Relaxed structures: P63/mmc Mg(0001) on I222 Ag2BaSnSe4(010)

14 cells of Mg(0001) on 2 of Ag2BaSnSe4(010), with [5-4-10] along [001]; the film is strained by +0.4% and −0.8% in the plane and +0.2% along its normal. The learned potential PET-MAD placed the film on the substrate, for up to three pairs of terminations. DFT then relaxed up to 6 Å on each side of the interface, with the rest of the substrate held and the rest of the film rigid, and the same atoms of each slab alone.

The interface (Ag24Ba12Mg70Se48Sn12), relaxed in r2SCAN+rVV10:
166
Lattice="0 8.3494 0 -14.2779 0 0 0 0 48" pbc="T T F"
Se -8.528 1.61 7.085
Se -1.389 1.61 7.085
Se -12.883 6.733 7.091
Se -5.744 6.733 7.091
Sn -14.273 0.002 8.451
Sn -7.134 0.002 8.451
Ag -10.54 1.453 8.626
Ag -3.401 1.453 8.626
Ag -10.865 6.893 8.624
Ag -3.726 6.893 8.624
Ba -7.138 4.172 8.736
Ba 0.001 4.172 8.736
Se -12.731 1.433 9.947
Se -5.592 1.433 9.947
Se -8.678 6.924 9.953
Se -1.539 6.924 9.953
Se -9.234 2.707 10.907
Se -2.095 2.707 10.907
Se -12.181 5.639 10.907
Se -5.042 5.639 10.907
Ba -10.708 0 12.363
Ba -3.57 0 12.363
Ag -7.139 2.683 12.363
Ag 0 2.683 12.363
Sn -10.708 4.175 12.363
Sn -3.57 4.175 12.363
Ag -7.139 5.667 12.363
Ag 0 5.667 12.363
Se -12.173 2.722 13.841
Se -5.034 2.722 13.841
Se -9.244 5.627 13.841
Se -2.105 5.627 13.841
Se -8.604 1.453 14.623
Se -1.465 1.453 14.623
Se -12.813 6.897 14.623
Se -5.674 6.897 14.623
Sn -7.139 0 16.102
Sn 0 0 16.102
Ag -10.708 1.492 16.102
Ag -3.57 1.492 16.102
Ba -7.139 4.175 16.102
Ba 0 4.175 16.102
Ag -10.708 6.858 16.102
Ag -3.57 6.858 16.102
Se -12.813 1.453 17.581
Se -5.674 1.453 17.581
Se -8.604 6.897 17.581
Se -1.465 6.897 17.581
Se -9.244 2.722 18.363
Se -2.105 2.722 18.363
Se -12.173 5.627 18.363
Se -5.034 5.627 18.363
Ba -10.708 0 19.841
Ba -3.57 0 19.841
Ag -7.139 2.683 19.841
Ag 0 2.683 19.841
Sn -10.708 4.175 19.841
Sn -3.57 4.175 19.841
Ag -7.139 5.667 19.841
Ag 0 5.667 19.841
Se -12.173 2.722 21.32
Se -5.034 2.722 21.32
Se -9.244 5.627 21.32
Se -2.105 5.627 21.32
Se -8.604 1.453 22.102
Se -1.465 1.453 22.102
Se -12.813 6.897 22.102
Se -5.674 6.897 22.102
Ag -10.728 1.551 23.524
Ba -7.126 4.172 23.52
Ag -3.573 6.831 23.531
Ag -10.655 6.876 23.466
Sn -0.006 0.004 23.613
Ba -14.246 4.193 23.646
Sn -7.137 8.346 23.571
Ag -3.521 1.538 23.661
Se -8.571 6.74 24.942
Se -12.788 1.495 25.032
Se -5.75 1.602 24.952
Se -1.554 6.885 25.066
Se -1.868 2.688 25.903
Se -9.037 2.916 25.951
Se -5.203 5.315 25.976
Se -12.465 5.646 26.3
Ba -10.449 0.086 26.79
Ba -4.141 8.207 26.945
Sn -2.874 4.782 27.127
Sn -10.224 4.669 27.485
Ag -13.88 4.236 28.151
Ag -7.793 2.706 28.331
Mg -1.405 2.199 28.444
Ag -6.246 5.155 28.388
Ag -13.085 6.932 28.576
Se -7.603 7.939 28.565
Se -11.602 2.447 28.665
Se -1.376 8 28.665
Se -3.938 2.604 28.847
Mg -9.149 6.364 30.131
Mg -0.971 5.301 30.28
Mg -4.076 4.671 30.409
Mg -11.289 0.416 30.526
Mg -6.06 6.961 30.505
Mg -8.192 1.069 30.634
Mg -13.318 2.927 30.592
Mg -10.115 3.43 30.574
Mg -3.063 7.612 30.62
Mg -7.147 3.983 30.68
Mg -5.18 1.562 30.763
Mg -12.117 5.841 30.763
Mg -14.213 8.26 30.775
Mg -2.667 5.781 33.038
Mg -9.868 1.67 33.127
Mg -0.701 3.429 33.14
Mg -8.857 4.695 33.104
Mg -7.795 7.596 33.126
Mg -1.717 0.471 33.21
Mg -12.905 1.087 33.176
Mg -6.809 2.257 33.203
Mg -3.717 2.842 33.194
Mg -11.903 4.051 33.184
Mg -5.74 5.199 33.159
Mg -13.928 6.417 33.181
Mg -10.845 7.067 33.18
Mg -4.735 8.182 33.161
Mg -11.194 0.441 35.725
Mg -8.134 1.037 35.725
Mg -5.074 1.633 35.725
Mg -2.015 2.23 35.725
Mg -13.233 2.826 35.725
Mg -10.174 3.423 35.725
Mg -7.114 4.019 35.725
Mg -4.054 4.615 35.725
Mg -0.995 5.212 35.725
Mg -12.213 5.808 35.725
Mg -9.154 6.405 35.725
Mg -6.094 7.001 35.725
Mg -3.035 7.597 35.725
Mg -14.253 8.194 35.725
Mg -1.68 0.448 38.325
Mg -12.899 1.045 38.325
Mg -9.839 1.641 38.325
Mg -6.78 2.237 38.325
Mg -3.72 2.834 38.325
Mg -0.661 3.43 38.325
Mg -11.879 4.027 38.325
Mg -8.819 4.623 38.325
Mg -5.76 5.219 38.325
Mg -2.7 5.816 38.325
Mg -13.919 6.412 38.325
Mg -10.859 7.008 38.325
Mg -7.8 7.605 38.325
Mg -4.74 8.201 38.325
Mg -11.193 0.439 40.944
Mg -8.134 1.036 40.944
Mg -5.074 1.632 40.944
Mg -2.015 2.229 40.944
Mg -13.233 2.825 40.944
Mg -10.173 3.421 40.944
Mg -7.114 4.018 40.944
Mg -4.054 4.614 40.944
Mg -0.995 5.211 40.944
Mg -12.213 5.807 40.944
Mg -9.154 6.403 40.944
Mg -6.094 7 40.944
Mg -3.034 7.596 40.944
Mg -14.253 8.193 40.944

The strained slab of P63/mmc Mg(0001) alone (Mg70), relaxed in r2SCAN+rVV10:
70
Lattice="0 8.3494 0 -14.2779 0 0 0 0 24" pbc="T T F"
Mg -11.192 0.426 6.751
Mg -8.132 1.022 6.751
Mg -5.073 1.619 6.751
Mg -2.013 2.216 6.751
Mg -13.231 2.812 6.751
Mg -10.172 3.408 6.751
Mg -7.112 4.004 6.751
Mg -4.053 4.601 6.751
Mg -0.994 5.198 6.751
Mg -12.212 5.794 6.751
Mg -9.152 6.39 6.751
Mg -6.093 6.986 6.751
Mg -3.033 7.583 6.751
Mg -14.251 8.18 6.751
Mg -1.698 0.444 9.415
Mg -12.917 1.041 9.416
Mg -9.857 1.637 9.415
Mg -6.797 2.233 9.416
Mg -3.738 2.83 9.415
Mg -0.678 3.426 9.416
Mg -11.897 4.023 9.415
Mg -8.837 4.619 9.416
Mg -5.778 5.215 9.416
Mg -2.718 5.812 9.415
Mg -13.936 6.408 9.416
Mg -10.877 7.005 9.416
Mg -7.817 7.601 9.415
Mg -4.758 8.197 9.416
Mg -11.2 0.425 11.998
Mg -8.14 1.021 11.998
Mg -5.08 1.618 11.998
Mg -2.021 2.214 11.998
Mg -13.239 2.811 11.998
Mg -10.18 3.407 11.998
Mg -7.12 4.003 11.998
Mg -4.061 4.6 11.998
Mg -1.001 5.196 11.998
Mg -12.219 5.793 11.998
Mg -9.16 6.389 11.998
Mg -6.1 6.985 11.998
Mg -3.041 7.582 11.998
Mg -14.259 8.178 11.998
Mg -1.687 0.432 14.598
Mg -12.905 1.029 14.598
Mg -9.845 1.625 14.598
Mg -6.786 2.222 14.598
Mg -3.726 2.818 14.598
Mg -0.667 3.414 14.598
Mg -11.885 4.011 14.598
Mg -8.826 4.607 14.598
Mg -5.766 5.204 14.598
Mg -2.707 5.8 14.598
Mg -13.925 6.396 14.598
Mg -10.865 6.993 14.598
Mg -7.806 7.589 14.598
Mg -4.746 8.185 14.598
Mg -11.199 0.424 17.217
Mg -8.14 1.02 17.217
Mg -5.08 1.617 17.217
Mg -2.021 2.213 17.217
Mg -13.239 2.809 17.217
Mg -10.179 3.406 17.217
Mg -7.12 4.002 17.217
Mg -4.06 4.598 17.217
Mg -1.001 5.195 17.217
Mg -12.219 5.791 17.217
Mg -9.16 6.388 17.217
Mg -6.1 6.984 17.217
Mg -3.041 7.58 17.217
Mg -14.259 8.177 17.217
